Relaxed structures from a DFT study of a free-standing (111) film of 5 cation layers cut from monoclinic (P21/c) HfO2; with 1 HCl taken up on each face per 49 Å² cell

They can include metastable forms, forms that only their symmetry keeps from distorting, and reference structures, such as a clean host or a free molecule. Many lattices were held, and may come from another functional. Learned potentials proposed many of the starting structures, and made any amorphous part.

A film (2 Cl, 2 H, 20 Hf and 40 O atoms), relaxed in r2SCAN+rVV10:
64
Lattice="7.2621 0 0 -3.1046 6.6914 0 0 0 29.9" pbc="T T F"
Cl 4.016 4.381 6.994
H -1.838 5.699 7.574
O -1.134 6.089 8.145
O 1.626 5.433 8.514
O -0.312 1.188 8.564
O 3.454 1.977 8.823
Hf 5.157 0.652 9.214
Hf 1.599 1.132 9.245
Hf 3.208 4.112 9.319
Hf -0.095 4.771 9.477
O 1.279 3.197 9.766
O 5.244 4.133 9.889
O 0.056 6.588 10.328
O 3.086 5.904 10.451
O 5.452 1.605 10.989
O 1.083 0.991 11.23
O 3.26 3.351 11.38
O -0.106 4.364 11.608
Hf 5.234 3.394 11.907
Hf 1.401 2.939 12.073
Hf 6.483 0.216 12.192
Hf -0.475 6.457 12.351
O -2.355 5.474 12.645
O 1.501 6.501 12.851
O -0.469 2.196 13.043
O 2.371 1.511 13.327
O 1.849 3.956 13.779
O 4.648 3.23 13.988
O -0.409 5.575 14.277
O 3.461 6.636 14.432
Hf 1.569 5.677 14.83
Hf -2.319 5.168 14.855
Hf 2.82 2.537 15.045
Hf 6.194 2.028 15.07
O 4.303 1.07 15.468
O 0.91 2.131 15.623
O 3.116 4.475 15.912
O -1.346 3.749 16.12
O -1.87 6.194 16.574
O 0.971 5.509 16.857
O 6.262 1.205 17.05
O 2.857 2.231 17.255
Hf 0.976 1.248 17.549
Hf 4.385 0.798 17.708
Hf -0.899 4.766 17.827
Hf 2.531 4.311 17.994
O 0.608 3.341 18.292
O 4.505 4.352 18.52
O 2.523 0.021 18.671
O 2.313 6.1 18.911
O 4.676 1.799 19.45
O 0.446 1.117 19.572
O 2.519 3.572 20.011
O -0.778 4.507 20.134
Hf 0.596 2.933 20.423
Hf 4.556 3.592 20.581
Hf 5.711 0.361 20.686
Hf -1.098 6.572 20.655
O 4.31 5.727 21.077
O 0.813 6.515 21.336
O 6.138 2.271 21.386
O 1.637 1.616 21.755
H 2.34 2.006 22.326
Cl 3.748 3.322 22.906

A film (2 Cl, 2 H, 20 Hf and 40 O atoms), relaxed in r2SCAN+rVV10:
64
Lattice="7.2621 0 0 -3.1046 6.6914 0 0 0 29.7" pbc="T T F"
Cl 4.028 4.372 6.984
H -1.825 5.689 7.559
O -1.121 6.079 8.129
O 1.638 5.423 8.504
O -0.299 1.173 8.553
O 3.466 1.967 8.808
Hf 5.168 0.642 9.204
Hf 1.612 1.121 9.23
Hf 3.22 4.101 9.309
Hf -0.084 4.762 9.464
O 1.289 3.186 9.754
O 5.253 4.131 9.881
O 0.065 6.58 10.314
O 3.09 5.891 10.444
O 5.471 1.603 10.974
O 1.093 0.982 11.216
O 3.272 3.329 11.368
O -0.094 4.357 11.594
Hf 5.243 3.389 11.902
Hf 1.409 2.93 12.057
Hf 6.496 0.212 12.178
Hf -0.47 6.447 12.335
O -2.346 5.466 12.632
O 1.506 6.506 12.834
O -0.458 2.196 13.034
O 2.357 1.493 13.329
O 1.876 3.955 13.751
O 4.658 3.229 13.983
O -0.394 5.542 14.253
O 3.474 6.638 14.404
Hf 1.582 5.675 14.796
Hf -2.307 5.178 14.857
Hf 2.826 2.537 15.029
Hf 6.213 2.027 15.063
O 4.307 1.064 15.447
O 0.909 2.182 15.64
O 3.113 4.49 15.897
O -1.373 3.737 16.138
O -1.823 6.237 16.539
O 0.964 5.494 16.824
O 6.288 1.114 16.999
O 2.87 2.251 17.227
Hf 0.966 1.289 17.588
Hf 4.38 0.8 17.652
Hf -0.866 4.802 17.797
Hf 2.488 4.307 17.949
O 0.608 3.357 18.301
O 4.484 4.436 18.468
O 2.505 0.088 18.642
O 2.223 6.067 18.937
O 4.874 1.885 19.255
O 0.436 1.161 19.653
O 2.564 3.422 19.962
O -0.765 4.596 20.056
Hf 4.558 3.655 20.377
Hf 5.695 0.461 20.628
Hf 0.594 3.059 20.609
Hf -1.157 6.616 20.631
O 4.245 5.641 21.088
O 3.834 0.227 21.223
O 5.957 2.414 21.386
O 1.392 1.492 21.89
H 1.785 1.788 22.716
Cl 1.156 4.29 22.651

A film (2 Cl, 2 H, 20 Hf and 40 O atoms), relaxed in r2SCAN+rVV10:
64
Lattice="7.2621 0 0 -3.1046 6.6914 0 0 0 29.5" pbc="T T F"
Cl -0.61 3.395 7.038
H -1.273 5.901 6.978
O -0.878 6.196 7.803
O 1.821 5.278 8.311
O -0.215 0.764 8.475
O 3.533 2.05 8.602
Hf 5.184 0.539 9.069
Hf 1.671 1.076 9.058
Hf -0.078 4.632 9.085
Hf 3.219 4.036 9.318
O 1.281 3.094 9.639
O 5.212 4.272 9.726
O 0.077 6.535 10.037
O 2.896 5.802 10.445
O 5.56 1.631 10.753
O 1.113 0.913 11.047
O 3.296 3.244 11.223
O -0.094 4.339 11.384
Hf 5.287 3.391 11.75
Hf 1.378 2.893 11.89
Hf 6.505 0.207 12.037
Hf -0.456 6.406 12.1
O -2.355 5.443 12.463
O 1.483 6.593 12.686
O -0.448 2.209 12.868
O 2.316 1.451 13.165
O 1.903 3.966 13.535
O 4.665 3.212 13.802
O -0.389 5.491 14.039
O 3.474 6.643 14.227
Hf 1.566 5.675 14.605
Hf -2.307 5.178 14.675
Hf 2.818 2.527 14.828
Hf 6.206 2.029 14.898
O 4.298 1.062 15.275
O 0.899 2.214 15.464
O 3.107 4.492 15.701
O -1.394 3.738 15.968
O -1.806 6.254 16.338
O 0.959 5.495 16.635
O 6.289 1.11 16.816
O 2.865 2.261 17.039
Hf 0.966 1.299 17.403
Hf 4.372 0.806 17.466
Hf -0.868 4.812 17.613
Hf 2.486 4.314 17.753
O 0.604 3.365 18.119
O 4.477 4.462 18.282
O 2.502 0.099 18.454
O 2.212 6.073 18.751
O 4.878 1.902 19.058
O 0.433 1.17 19.465
O 2.562 3.429 19.773
O -0.769 4.611 19.865
Hf 4.554 3.669 20.186
Hf 5.692 0.474 20.434
Hf 0.591 3.073 20.417
Hf -1.162 6.63 20.444
O 4.24 5.654 20.902
O 3.829 0.252 21.028
O 5.954 2.428 21.192
O 1.387 1.508 21.7
H 1.786 1.806 22.522
Cl 1.146 4.313 22.456
